Relaxed surfaces of CaBi2Ta2O9 (Cmc21)

Miller indices refer to the conventional cell with roughly a = 25.0 Å, b = 5.5 Å, c = 5.5 Å. A slab's termination, or an adsorbate's site, needn't be the most stable one. Unless it was free, the lattice is the bulk crystal's, which may come from another functional.

A (311) slab (12 Bi, 6 Ca, 54 O and 12 Ta atoms), relaxed in r2SCAN with the first 34 atoms held:
84
Lattice="7.7256 0 0 -1.9894 13.8233 0 0 0 26.5898" pbc="T T F"
Ca 1.098 5.312 11.346
Ca 5.001 5.329 11.309
O -1.316 9.6 11.301
O 2.586 0.946 11.56
O 4.814 2.799 11.651
O -0.733 6.808 11.789
Ta 2.945 2.713 12.094
Ta 6.789 2.704 12.112
O 2.467 7.352 12.066
O 1.213 11.852 12.206
O 4.954 11.759 12.298
O 0.934 3.075 12.508
O 3.091 4.75 12.563
Bi -0.559 12.968 12.79
Bi 3.087 12.877 12.989
O 6.362 4.5 13.106
O 4.814 6.71 13.456
Bi 5.255 9.832 13.47
Bi 1.175 9.74 13.668
O 6.369 1.822 13.767
O 0.934 5.878 13.802
Ta 2.945 6.429 13.81
Ta 6.789 6.42 13.827
O -0.699 11.001 13.94
O 3.168 2.386 14.002
O 3.042 10.991 14.071
O -0.685 8.232 14.265
O 1.228 13.401 14.524
Ca 1.177 3.71 14.816
O 2.586 7.981 14.808
Ca 4.999 3.693 14.853
O 4.498 13.15 15.067
O 0.99 1.18 15.158
O 3.168 5.189 15.295
O 2.944 2.731 7.682
O 0.865 4.612 8.15
O 6.607 2.651 8.229
Ta 2.783 4.223 8.606
O 5.238 13.431 8.64
Ta 6.755 4.443 8.705
O 1.094 13.272 8.721
O 4.731 4.647 8.763
Bi 5.634 0.859 9.144
O 6.737 6.474 9.069
Bi 1.458 0.603 9.327
O 2.569 6.257 9.469
O 0.852 8.378 10.003
O 3.158 9.798 10.044
Bi 1.34 11.539 9.963
Bi 5.024 11.446 10.098
O 2.411 3.525 10.301
Ta 2.812 7.938 10.303
O 4.735 7.628 10.41
Ta -0.984 7.935 10.359
O 3.185 12.611 10.444
O 6.974 4.134 10.541
O -0.796 12.624 10.597
O 6.94 1.277 10.898
O 6.405 5.835 15.576
Ta 2.951 1.065 15.678
Ta 6.843 1.069 15.666
O 5.119 10.338 15.663
O 1.17 10.191 15.775
O 4.852 1.536 15.988
O 7.043 3.212 16.044
Bi 3.252 11.253 16.239
Bi -0.724 11.046 16.437
O 2.49 2.938 16.492
Bi 5.413 7.778 16.969
Bi 1.812 7.972 16.966
O 4.888 4.229 17.206
O 1.039 5.078 17.152
O 2.699 0.456 17.41
Ta 2.992 4.635 17.445
Ta 6.883 4.712 17.438
O 3.302 9.347 17.375
O 6.99 0.855 17.522
O -0.826 9.248 17.491
O 3.285 6.568 17.737
Ca 1.149 2.082 18.216
Ca 5.081 2.165 18.2
O 6.407 6.405 18.213
O 6.991 3.462 18.789
O 2.885 3.604 18.96

A (100) slab (12 Bi, 6 Ca, 54 O and 12 Ta atoms), relaxed in r2SCAN with the first 30 atoms held:
84
Lattice="7.7256 0 0 -3.7468 11.5878 0 0 0 27.5705" pbc="T T F"
O 6.799 0.403 12.504
O 2.344 1.001 12.504
Ca 0.982 2.925 12.504
Ca 4.885 2.884 12.504
O 2.975 4.265 12.504
O -1.48 4.863 12.504
Ca 1.061 6.746 12.504
Ca 4.883 6.787 12.504
O -0.849 8.128 12.504
O 2.421 8.726 12.504
Ca -2.763 10.609 12.504
Ca 1.059 10.65 12.504
O 4.642 1.055 14.047
O -0.849 2.7 14.047
O 0.818 4.918 14.047
O 3.052 6.563 14.047
O 4.719 8.78 14.047
O -0.772 10.425 14.047
Ta 6.653 0.831 14.55
Ta 2.771 0.851 14.55
Ta -1.053 4.713 14.55
Ta 2.829 4.694 14.55
Ta -0.995 8.557 14.55
Ta 2.849 8.576 14.55
O 0.796 0.393 14.658
O 2.351 2.724 14.658
O 4.698 4.255 14.658
O -1.473 6.586 14.658
O 0.874 8.118 14.658
O 2.429 10.449 14.658
Bi 0.918 6.702 8.273
Bi 1.139 10.641 8.271
O 2.712 8.212 8.624
O 6.162 0.78 8.678
O -0.491 5.054 8.694
O -0.601 8.962 8.708
O 3.295 0.301 8.769
O 2.357 5.258 8.758
O 2.382 2.703 10.325
O 4.698 4.266 10.314
O 2.099 10.319 10.275
O 0.768 0.391 10.39
Ta -1.079 4.781 10.425
O 0.836 7.689 10.372
Ta 2.846 8.439 10.443
Ta 2.733 0.827 10.484
Ta 6.62 0.886 10.465
Ta 2.823 4.636 10.457
O -1.616 6.646 10.466
Ta -1.041 8.556 10.465
O -0.865 2.729 10.816
O 4.698 8.856 10.779
O 4.635 1.047 11.043
O 3.107 6.556 11.021
O 0.813 4.868 11.05
O -0.804 10.397 11.062
O 3.014 0.503 16.376
O 6.273 1.087 16.361
O -0.832 4.268 16.36
O 2.472 4.855 16.409
O 3.063 8.263 16.4
O -1.283 8.971 16.351
Bi 5.128 3.005 17.421
Bi 1.173 3.262 17.41
Bi 1.179 10.755 17.417
Bi -2.505 10.603 17.456
Bi 1.551 6.941 17.609
Bi 4.973 6.921 17.937
O 2.975 2.879 18.631
O 3.018 10.777 18.586
O 5.24 4.766 18.75
O 0.802 4.922 18.725
O 0.868 8.736 18.697
O 4.904 1.044 18.786
O -0.843 2.727 18.822
O -0.67 10.851 18.834
O 3.146 6.793 18.885
O -2.482 8.952 18.906
O 1.08 0.874 18.984
O -1.186 6.834 19.622
Bi 6.855 0.822 19.832
Bi 3 1.219 19.838
Bi -0.834 4.747 19.996
Bi -0.704 8.886 20.031
